Relaxed structures from a DFT study of O on C's site in SiC (P63mc); 4H polytype, hexagonal (h) C site, neutral, O relaxed off the site

They can include metastable forms, forms that only their symmetry keeps from distorting, and reference structures, such as a clean host or a free molecule. Many lattices were held, and may come from another functional.

A supercell with the defect (35 C, 1 O and 36 Si atoms), relaxed in r2SCAN:
72
Lattice="9.228 0 0 4.614 7.9917 0 0 0 10.0714" pbc="T T T"
Si 3.076 -0.001 0.001
Si 6.153 0.003 0
Si 4.611 2.661 0.019
Si 7.698 2.662 0.011
Si 6.149 5.327 0.004
Si 9.226 5.334 0.004
C 4.624 7.935 1.834
C 6.159 0.002 1.888
C 7.738 2.636 1.933
C 1.56 2.66 1.867
C 4.628 2.65 1.907
C 3.081 5.314 1.876
C 6.162 5.307 1.887
C 9.23 5.332 1.888
C 7.692 7.99 1.892
Si 9.297 1.699 2.391
Si 3.087 1.771 2.543
Si 4.621 4.429 2.522
Si 7.705 4.434 2.538
Si 10.762 4.438 2.502
Si 6.17 7.073 2.515
Si 9.236 7.108 2.524
Si 12.303 7.089 2.491
Si 6.177 1.772 2.552
O 9.687 1.362 4.039
C 3.05 1.798 4.438
C 6.197 1.804 4.44
C 4.61 4.438 4.414
C 10.741 4.444 4.388
C 7.676 4.501 4.415
C 6.182 7.055 4.413
C 9.248 7.131 4.415
C 12.317 7.116 4.387
Si 3.083 0.01 5.036
Si 6.172 0.03 5.038
Si 4.62 2.665 5.047
Si 10.655 2.68 5.044
Si 3.069 5.315 5.023
Si 6.152 5.311 5.045
Si 9.22 5.351 5.032
Si 4.659 7.902 4.987
Si 7.738 2.778 5.162
C 3.077 0.001 6.923
C 6.156 0.009 6.924
C 9.226 0.039 6.867
C 4.604 2.669 6.935
C 10.741 2.659 6.927
C 6.141 5.333 6.932
C 9.223 5.331 6.923
C 12.291 5.331 6.908
C 7.637 2.706 7.027
Si 1.542 0.893 7.545
Si 3.065 3.549 7.54
Si 4.605 6.224 7.523
Si 10.759 6.223 7.55
Si 4.612 0.894 7.556
Si 7.68 0.916 7.552
Si 6.12 3.566 7.6
Si 9.209 3.556 7.572
Si 7.684 6.218 7.555
C 1.535 0.884 9.436
C 7.694 0.886 9.447
C 3.079 3.551 9.438
C 4.611 6.209 9.416
C 7.687 6.215 9.45
C 10.765 6.218 9.446
C 4.614 0.889 9.452
C 6.141 3.554 9.492
C 9.231 3.56 9.463
Si 4.613 7.97 10.034
Si 1.546 2.667 10.052
Si 3.075 5.325 10.057

A supercell with the defect (127 C, 1 O and 128 Si atoms), relaxed in r2SCAN:
256
Lattice="12.304 0 0 6.152 10.6556 0 0 0 20.1428" pbc="T T T"
Si 10.785 2.649 0.008
Si 4.62 2.652 0.006
Si 7.701 2.651 0.012
Si 6.157 5.314 0
Si 9.236 5.315 0.003
Si 12.307 5.324 -0.001
Si 10.77 7.985 0.001
Si 13.846 7.986 0
Si 9.232 10.646 -0.002
Si 12.309 10.648 0.003
Si 15.385 10.649 -0.001
C 6.162 10.585 1.819
C 10.816 2.636 1.928
C 1.549 2.655 1.87
C 4.619 2.651 1.896
C 7.713 2.652 1.902
C 3.076 5.315 1.884
C 6.156 5.311 1.887
C 9.239 5.309 1.888
C 12.306 5.328 1.885
C 4.618 7.969 1.878
C 7.7 7.96 1.874
C 10.77 7.988 1.888
C 13.849 7.991 1.887
C 9.231 10.648 1.888
C 12.312 10.652 1.89
C 15.39 10.654 1.889
Si 12.366 1.682 2.386
Si 3.076 1.769 2.538
Si 6.165 1.772 2.529
Si 4.615 4.429 2.521
Si 7.699 4.431 2.525
Si 10.781 4.439 2.539
Si 13.836 4.437 2.51
Si 6.159 7.086 2.514
Si 9.239 7.088 2.52
Si 12.311 7.108 2.52
Si 15.381 7.093 2.514
Si 7.71 9.727 2.5
Si 16.92 9.744 2.487
Si 10.774 9.767 2.521
Si 13.853 9.77 2.521
Si 9.262 1.772 2.551
O 12.706 1.311 4.027
C 3.013 1.798 4.434
C 6.16 1.787 4.421
C 9.311 1.812 4.443
C 4.605 4.438 4.412
C 7.691 4.446 4.417
C 10.742 4.53 4.417
C 13.815 4.458 4.394
C 6.156 7.093 4.409
C 9.236 7.108 4.412
C 12.314 7.137 4.413
C 15.381 7.106 4.408
C 7.732 9.692 4.401
C 10.775 9.784 4.413
C 13.868 9.793 4.414
C 16.937 9.771 4.384
Si 3.074 0.008 5.033
Si 6.164 0.013 5.038
Si 9.259 0.031 5.038
Si 4.586 2.663 5.04
Si 7.722 2.674 5.048
Si 6.144 5.318 5.037
Si 9.216 5.349 5.044
Si 15.368 5.321 5.031
Si 12.294 5.364 5.034
Si 4.618 7.983 5.028
Si 7.707 7.957 5.037
Si 10.767 8.006 5.036
Si 13.852 8.013 5.035
Si 6.205 10.538 4.975
Si 13.671 2.702 5.064
Si 10.852 2.814 5.166
C 3.072 0.004 6.922
C 6.153 0.008 6.926
C 9.235 0.013 6.923
C 12.306 0.045 6.855
C 4.602 2.668 6.926
C 7.681 2.675 6.935
C 13.82 2.669 6.945
C 6.143 5.333 6.925
C 9.213 5.345 6.936
C 12.298 5.338 6.926
C 15.37 5.332 6.919
C 7.685 7.997 6.922
C 10.764 8.001 6.924
C 13.843 8.003 6.923
C 16.915 8.002 6.914
C 10.719 2.713 7.026
Si 1.539 0.901 7.55
Si 4.605 6.221 7.55
Si 6.148 8.897 7.53
Si 4.61 0.893 7.554
Si 7.689 0.899 7.557
Si 10.759 0.92 7.55
Si 3.063 3.553 7.55
Si 6.139 3.555 7.556
Si 9.195 3.577 7.595
Si 12.287 3.565 7.584
Si 7.677 6.225 7.562
Si 10.757 6.225 7.559
Si 13.835 6.225 7.554
Si 9.224 8.886 7.553
Si 12.302 8.888 7.554
Si 15.378 8.892 7.551
C 1.529 0.893 9.444
C 4.608 0.892 9.448
C 10.765 0.896 9.446
C 3.068 3.559 9.448
C 4.606 6.223 9.444
C 13.835 6.224 9.449
C 6.145 8.898 9.43
C 9.222 8.885 9.447
C 12.299 8.885 9.448
C 15.375 8.888 9.445
C 7.686 0.896 9.451
C 6.14 3.557 9.451
C 9.202 3.571 9.481
C 12.298 3.567 9.471
C 7.678 6.226 9.454
C 10.757 6.222 9.454
Si 3.07 0.006 10.069
Si 6.148 0.007 10.071
Si 9.226 0.008 10.07
Si 12.298 0.011 10.071
Si 4.606 2.67 10.072
Si 7.677 2.673 10.084
Si 10.755 2.678 10.075
Si 13.836 2.673 10.074
Si 6.143 5.334 10.072
Si 9.216 5.341 10.086
Si 12.299 5.34 10.08
Si 15.374 5.334 10.07
Si 7.683 8.003 10.066
Si 10.761 7.999 10.072
Si 13.838 7.999 10.07
Si 16.914 8.001 10.063
C 3.073 0.004 11.958
C 6.15 0.005 11.96
C 9.226 0.005 11.958
C 12.302 0.005 11.958
C 4.61 2.667 11.961
C 7.683 2.667 11.969
C 10.761 2.669 11.963
C 13.84 2.667 11.962
C 6.148 5.331 11.96
C 9.224 5.337 11.969
C 12.301 5.336 11.966
C 15.377 5.332 11.958
C 7.686 7.998 11.956
C 10.764 7.997 11.96
C 13.84 7.997 11.958
C 16.918 7.997 11.953
Si 3.074 1.78 12.59
Si 6.149 1.779 12.594
Si 9.225 1.781 12.592
Si 12.302 1.781 12.59
Si 4.612 4.443 12.59
Si 7.687 4.444 12.594
Si 10.764 4.446 12.593
Si 13.841 4.445 12.59
Si 6.151 7.108 12.587
Si 9.226 7.111 12.591
Si 12.303 7.111 12.592
Si 15.379 7.109 12.585
Si 7.689 9.773 12.588
Si 10.765 9.773 12.589
Si 13.841 9.773 12.589
Si 16.917 9.772 12.587
C 3.079 1.777 14.484
C 6.154 1.777 14.488
C 9.23 1.777 14.486
C 12.306 1.777 14.483
C 4.616 4.441 14.484
C 7.692 4.441 14.487
C 10.769 4.442 14.486
C 13.844 4.442 14.483
C 6.154 7.104 14.481
C 9.231 7.106 14.484
C 12.307 7.107 14.485
C 15.382 7.105 14.479
C 7.693 9.769 14.482
C 10.769 9.77 14.483
C 13.845 9.77 14.483
C 16.92 9.768 14.481
Si 0.002 -0.001 15.103
Si 3.079 0 15.105
Si 6.154 0 15.108
Si 9.23 0 15.106
Si 1.54 2.664 15.105
Si 4.616 2.664 15.108
Si 7.692 2.664 15.11
Si 10.768 2.664 15.106
Si 3.077 5.328 15.104
Si 6.153 5.327 15.107
Si 9.23 5.327 15.108
Si 12.306 5.329 15.107
Si 4.614 7.99 15.102
Si 7.693 7.99 15.103
Si 10.768 7.993 15.107
Si 13.844 7.993 15.106
C 1.542 2.66 16.993
C 4.619 2.659 16.995
C 7.696 2.66 16.999
C 10.771 2.659 16.994
C 3.078 5.323 16.992
C 6.155 5.321 16.994
C 9.233 5.32 16.997
C 12.307 5.325 16.995
C 4.614 7.984 16.988
C 7.696 7.983 16.988
C 10.77 7.988 16.994
C 13.845 7.988 16.994
C 6.155 10.648 16.991
C 9.233 10.65 16.991
C 12.308 10.652 16.996
C 15.383 10.651 16.994
Si 1.543 0.881 17.616
Si 4.617 0.882 17.626
Si 7.693 0.882 17.627
Si 10.769 0.882 17.62
Si 3.081 3.546 17.621
Si 6.157 3.544 17.629
Si 9.235 3.543 17.631
Si 12.307 3.548 17.623
Si 4.616 6.207 17.622
Si 7.694 6.205 17.623
Si 10.769 6.211 17.625
Si 13.845 6.211 17.624
Si 6.155 8.864 17.609
Si 9.231 8.873 17.622
Si 12.307 8.875 17.626
Si 15.383 8.874 17.623
C 1.542 0.875 19.507
C 4.617 0.878 19.52
C 7.695 0.879 19.521
C 10.772 0.876 19.514
C 3.084 3.542 19.515
C 6.16 3.537 19.525
C 9.242 3.535 19.532
C 12.31 3.545 19.517
C 4.616 6.199 19.515
C 7.695 6.196 19.515
C 10.768 6.208 19.518
C 13.845 6.209 19.518
C 6.156 8.847 19.493
C 9.23 8.869 19.517
C 12.307 8.872 19.52
C 15.385 8.871 19.518
Si 1.549 2.656 20.123
Si 3.079 5.318 20.14
Si 4.618 7.974 20.132
Si 7.696 7.97 20.131
Si 6.158 10.617 20.095

A supercell with the defect (35 C, 1 O and 36 Si atoms), relaxed in HSE06 with r2SCAN's correction to the forces for the k-mesh:
72
Lattice="9.2062 0 0 4.6031 7.9728 0 0 0 10.0483" pbc="T T T"
Si 6.132 -0.001 0
Si 4.596 2.656 0.01
Si 7.675 2.653 0.012
Si 6.132 5.316 0.01
Si 9.201 5.315 0
Si 7.67 7.97 0
C 6.14 -0.001 1.882
C 7.719 2.631 1.933
C 1.571 2.663 1.852
C 4.62 2.652 1.89
C 3.077 5.31 1.872
C 6.15 5.303 1.89
C 9.208 5.313 1.883
C 4.616 7.939 1.853
C 7.677 7.97 1.888
Si 9.291 1.727 2.402
Si 3.096 1.769 2.523
Si 6.155 1.768 2.539
Si 4.615 4.426 2.516
Si 7.687 4.422 2.539
Si 10.747 4.434 2.491
Si 6.157 7.069 2.523
Si 9.215 7.085 2.518
Si 12.278 7.086 2.491
O 9.758 1.466 4.059
C 3.101 1.781 4.413
C 6.123 1.782 4.414
C 4.605 4.437 4.403
C 10.729 4.416 4.378
C 7.664 4.452 4.417
C 6.152 7.068 4.413
C 9.225 7.086 4.405
C 12.288 7.117 4.379
Si 6.142 0.019 5.023
Si 1.561 2.655 4.999
Si 4.62 2.666 5.035
Si 3.071 5.318 5.011
Si 6.142 5.305 5.035
Si 9.196 5.309 5.023
Si 4.62 7.961 5
Si 7.686 7.969 5.023
Si 7.638 2.682 5.137
C 6.14 0.007 6.907
C 9.205 0.035 6.875
C 10.711 2.643 6.874
C 4.592 2.665 6.918
C 6.126 5.323 6.918
C 9.202 5.311 6.907
C 12.263 5.323 6.892
C 7.676 7.971 6.907
C 7.612 2.693 7.009
Si 1.536 0.882 7.528
Si 4.6 0.889 7.538
Si 7.661 0.909 7.54
Si 3.053 3.542 7.513
Si 9.178 3.537 7.541
Si 4.594 6.212 7.513
Si 7.664 6.198 7.538
Si 10.729 6.204 7.531
Si 6.105 3.559 7.581
C 1.528 0.881 9.414
C 4.596 0.883 9.428
C 7.666 0.878 9.432
C 3.063 3.541 9.404
C 9.204 3.54 9.432
C 4.594 6.196 9.406
C 7.663 6.196 9.428
C 10.731 6.198 9.422
C 6.12 3.545 9.471
Si 1.542 2.662 10.023
Si 12.271 5.314 10.033
Si 4.6 7.96 10.023

A supercell with the defect (35 C, 1 O and 36 Si atoms), relaxed in PBEsol with r2SCAN's correction to the forces for the k-mesh:
72
Lattice="9.2371 0 0 4.6185 7.9995 0 0 0 10.0796" pbc="T T T"
Si 4.611 2.666 0.009
Si 7.7 2.662 0.01
Si 6.151 5.334 0.008
Si 7.696 7.997 -0.001
Si 10.771 7.998 -0.001
C 7.74 2.643 1.934
C 1.573 2.672 1.863
C 4.633 2.661 1.895
C 3.088 5.328 1.878
C 6.171 5.322 1.895
C 9.24 5.332 1.887
C 4.631 7.967 1.863
C 7.702 7.997 1.892
C 10.78 7.998 1.888
Si 9.313 1.737 2.41
Si 3.104 1.775 2.53
Si 6.174 1.773 2.54
Si 4.63 4.44 2.521
Si 7.713 4.439 2.541
Si 10.783 4.449 2.5
Si 6.177 7.095 2.529
Si 9.246 7.11 2.525
Si 12.319 7.108 2.5
O 9.735 1.502 4.108
C 3.11 1.783 4.426
C 6.145 1.783 4.422
C 4.624 4.449 4.414
C 10.769 4.432 4.393
C 7.697 4.465 4.425
C 6.177 7.094 4.424
C 9.257 7.109 4.418
C 12.33 7.133 4.394
Si 6.166 0.014 5.039
Si 1.584 2.672 5.023
Si 4.636 2.674 5.05
Si 3.084 5.333 5.028
Si 6.164 5.321 5.049
Si 9.233 5.328 5.039
Si 4.634 7.969 5.024
Si 7.714 7.996 5.04
Si 7.633 2.705 5.15
C 6.164 0.006 6.928
C 9.238 0.031 6.899
C 4.611 2.672 6.938
C 10.751 2.653 6.899
C 6.15 5.34 6.937
C 9.235 5.328 6.928
C 12.308 5.339 6.915
C 7.704 7.998 6.928
C 7.647 2.699 7.023
Si 3.065 3.553 7.537
Si 4.613 6.232 7.537
Si 1.542 0.885 7.554
Si 4.618 0.891 7.56
Si 7.692 0.909 7.563
Si 9.214 3.548 7.565
Si 6.13 3.571 7.598
Si 7.691 6.219 7.561
Si 10.768 6.224 7.555
C 1.533 0.884 9.445
C 3.074 3.552 9.435
C 4.61 6.216 9.436
C 4.612 0.886 9.457
C 7.691 0.882 9.46
C 6.14 3.556 9.496
C 9.234 3.552 9.461
C 7.689 6.216 9.457
C 10.768 6.218 9.451
Si 1.545 2.67 10.056
Si 9.232 5.334 10.079
Si 12.313 5.332 10.065
Si 4.614 7.988 10.056
